Relaxed surfaces of CuAg2TaS4 (Pmn21)

Miller indices refer to the conventional cell with roughly a = 7.6 Å, b = 6.8 Å, c = 6.6 Å. A slab's termination, or an adsorbate's site, needn't be the most stable one. Unless it was free, the lattice is the bulk crystal's, which may come from another functional.

A (110) slab (12 Ag, 6 Cu, 24 S and 6 Ta atoms), relaxed in r2SCAN+rVV10:
48
Lattice="6.6269 0 0 0 10.1548 0 0 0 29.2017" pbc="T T F"
S 2.278 9.478 7.488
S 5.957 7.128 7.852
Cu 0.216 9.15 8.261
S 2.55 2.896 8.457
S 5.423 0.691 8.729
Ag 3.715 7.745 8.651
Ta 3.138 0.762 9.025
Ag 0.312 2.581 9.347
Ta 6.485 6.558 10.006
S 2.123 6.56 10.215
Ag 3.221 4.17 10.495
S 5.73 4.43 10.49
Ag 0.101 0.027 10.9
S 2.584 0.071 11.18
S 5.56 8 11.545
Cu 3.287 8.06 11.54
Cu 6.523 3.747 12.536
S 5.874 1.564 12.823
S 2.154 3.909 12.763
Ag 3.389 1.665 13.004
Ag 0.109 7.312 13.729
S 2.591 7.506 13.696
S 5.419 5.145 14.027
Ta 3.165 5.34 14.229
Ta 6.478 0.969 14.973
S 2.106 1.164 15.175
S 5.905 8.958 15.506
Ag 3.422 9.151 15.472
Ag 0.076 4.644 16.197
S 5.467 2.399 16.438
S 2.561 4.745 16.378
Cu 3.21 2.562 16.666
Cu 6.601 8.403 17.662
S 2.247 8.464 17.657
S 5.898 6.237 18.022
Ag 3.414 6.282 18.302
S 2.417 1.878 18.712
Ag 6.534 2.139 18.707
S 5.436 9.903 18.987
Ta 3.171 9.905 19.196
Ag 3.626 3.727 19.855
Ta 6.451 5.547 20.177
S 2.109 5.618 20.472
Ag 0.401 8.719 20.551
S 5.864 3.413 20.745
Cu 3.529 7.314 20.941
S 2.643 9.335 21.35
S 5.592 6.986 21.714

A (010) slab (8 Ag, 4 Cu, 16 S and 4 Ta atoms), relaxed in r2SCAN+rVV10:
32
Lattice="6.6269 0 0 0 7.5412 0 0 0 26.248" pbc="T T F"
S 5.913 1.871 7.311
S 5.913 5.67 7.311
Ag 3.731 1.995 8.369
Ag 3.731 5.546 8.369
Cu 6.566 0 8.479
Ta 6.404 3.771 8.504
S 2.198 0 8.807
S 2.023 3.771 8.813
S 5.419 0 10.576
S 5.512 3.771 10.644
Cu 3.257 3.771 10.787
Ta 3.159 0 10.887
Ag 0.052 1.825 11.835
Ag 0.052 5.716 11.835
S 2.537 1.927 11.992
S 2.537 5.614 11.992
S 5.85 1.843 14.256
S 5.85 5.698 14.256
Ag 3.366 1.945 14.413
Ag 3.366 5.596 14.413
Ta 6.472 3.771 15.361
Cu 6.57 0 15.461
S 2.199 0 15.604
S 2.106 3.771 15.672
S 5.336 0 17.435
S 5.511 3.771 17.441
Ta 3.09 0 17.744
Cu 3.252 3.771 17.769
Ag 0.418 1.776 17.879
Ag 0.418 5.765 17.879
S 2.599 1.899 18.937
S 2.599 5.642 18.937

A (120) slab (16 Ag, 8 Cu, 32 S and 8 Ta atoms), relaxed in r2SCAN+rVV10:
64
Lattice="6.6269 0 0 0 16.5447 0 0 0 28.3672" pbc="T T F"
S 5.894 4.048 7.362
S 2.153 6.552 7.811
Ag 3.685 4.611 8.253
Cu 0.095 5.868 8.366
S 5.931 0.65 8.988
Ta 6.438 2.869 9.256
S 5.372 7.397 9.349
S 2.072 3.013 9.432
Ta 3.09 7.395 9.708
Ag 3.737 1.204 9.872
S 2.539 9.598 9.905
S 5.949 13.798 10.429
Ag 0.261 8.999 10.476
Cu 6.58 15.97 10.829
S 2.221 16.118 11.116
S 5.549 3.835 11.169
Cu 3.284 3.868 11.215
Ag 0.087 6.118 11.209
S 2.573 6.052 11.536
Ag 3.795 14.159 11.534
Ag 3.314 10.375 12.164
S 5.806 10.434 12.202
Ta 6.474 12.64 12.335
S 2.1 12.629 12.606
S 5.458 0.36 12.701
Ta 3.196 0.472 12.985
Ag 0.086 2.559 13.055
S 2.579 2.69 13.105
S 5.881 6.993 13.531
Ag 3.393 7.032 13.742
Cu 6.548 9.148 13.997
S 2.189 9.25 14.145
S 5.502 13.527 14.222
Cu 3.235 13.629 14.37
Ag 0.08 15.745 14.625
S 2.567 15.785 14.836
S 5.892 3.543 15.263
Ag 3.399 3.674 15.312
Ta 6.509 5.761 15.382
S 2.145 5.873 15.666
S 5.414 10.148 15.761
Ta 3.161 10.137 16.032
S 2.492 12.343 16.166
Ag 0 12.403 16.203
S 5.886 0.181 16.831
Ag 0.482 8.619 16.834
Ag 3.401 0.115 17.159
S 2.236 2.398 17.198
Cu 6.598 2.365 17.152
S 5.534 6.659 17.251
Cu 3.267 6.807 17.538
S 2.635 8.979 17.938
Ag 3.575 13.779 17.891
Ag 0.424 5.029 18.495
S 5.853 13.179 18.462
Ta 6.403 15.382 18.659
S 5.385 3.22 18.935
S 2.059 15.381 19.018
Ta 3.125 3.364 19.111
S 2.618 5.583 19.379
Cu 3.408 0.365 20.001
Ag 0.371 1.621 20.114
S 5.466 16.225 20.556
S 2.58 2.184 21.005

A (230) slab (24 Ag, 12 Cu, 48 S and 12 Ta atoms), relaxed in r2SCAN+rVV10 with the first 58 atoms held:
96
Lattice="6.6269 0 0 0 26.3974 0 0 0 28.5394" pbc="T T F"
Ag 0.105 19.093 11.245
Ta 6.509 12.611 11.349
S 2.585 19.241 11.347
S 5.898 23.633 11.336
Cu 3.286 3.813 11.351
S 2.585 5.996 11.375
S 5.898 10.388 11.364
Ta 3.196 17.018 11.362
Cu 6.599 25.816 11.36
Ag 3.419 10.536 11.466
Ag 3.419 23.655 11.515
S 2.229 25.92 11.532
S 2.14 12.744 11.571
S 5.453 0.455 13.083
S 5.542 13.676 13.121
Ag 0.105 15.941 13.139
Ag 0.105 2.663 13.187
Ta 3.196 0.588 13.305
S 2.585 2.811 13.29
S 5.898 7.203 13.278
Cu 6.599 9.386 13.303
Cu 3.286 13.78 13.294
S 2.585 15.963 13.318
S 5.898 20.355 13.306
Ta 6.509 22.578 13.292
Ag 3.419 20.503 13.409
Ag 3.419 7.224 13.457
S 2.229 9.49 13.475
S 2.14 22.711 13.514
S 5.453 10.422 15.026
Ag 0.105 12.63 15.13
S 5.542 23.644 15.064
Ag 0.105 25.909 15.082
S 5.898 3.925 15.249
Ta 6.509 6.148 15.234
Ta 3.196 10.555 15.248
S 2.585 12.778 15.233
S 5.898 17.17 15.221
Cu 6.599 19.353 15.246
Cu 3.286 23.747 15.237
S 2.585 25.93 15.261
Ag 3.419 4.073 15.352
Ag 3.419 17.192 15.4
S 2.229 19.457 15.418
S 2.14 6.281 15.456
S 5.542 7.213 17.007
Ag 0.105 9.478 17.025
S 5.453 20.389 16.969
Ag 0.105 22.597 17.073
S 5.898 0.74 17.164
Cu 6.599 2.923 17.188
Cu 3.286 7.317 17.179
S 2.585 9.5 17.204
S 5.898 13.892 17.192
Ta 6.509 16.115 17.177
Ta 3.196 20.522 17.191
S 2.585 22.745 17.176
Ag 3.419 14.04 17.295
S 5.941 3.568 7.39
S 2.22 6.071 7.591
Cu 0.171 5.457 8.23
Ag 3.73 4.161 8.252
S 5.415 7.036 9.074
S 5.952 0.349 9.343
S 6.014 13.573 9.326
Ta 6.456 2.586 9.399
Ta 3.134 7.11 9.402
S 2.651 9.335 9.354
S 2.299 15.992 9.539
S 2.082 2.783 9.614
Ag 0.395 8.7 9.901
Ag 3.759 1.018 10.139
Ag 3.788 14.061 10.193
Cu 0.248 15.446 10.216
Ag 0.098 6 11.103
S 5.481 16.991 11.069
S 5.544 3.732 11.198
S 2.23 3.003 17.342
Ag 3.411 0.736 17.436
S 2.167 16.142 17.471
Cu 3.562 17.687 18.323
Ag 0.475 19.072 18.346
Ag 0.446 5.718 18.4
Ag 3.708 24.433 18.639
S 5.396 3.952 18.925
S 5.612 17.141 19.001
Ta 3.143 4.15 19.14
Ta 6.448 26.023 19.138
S 2.639 6.387 19.196
S 2.7 19.56 19.213
S 5.965 23.798 19.185
S 2.102 26.097 19.465
Cu 3.484 1.278 20.309
Ag 0.416 2.575 20.287
S 5.533 0.665 20.948
S 2.628 3.167 21.15
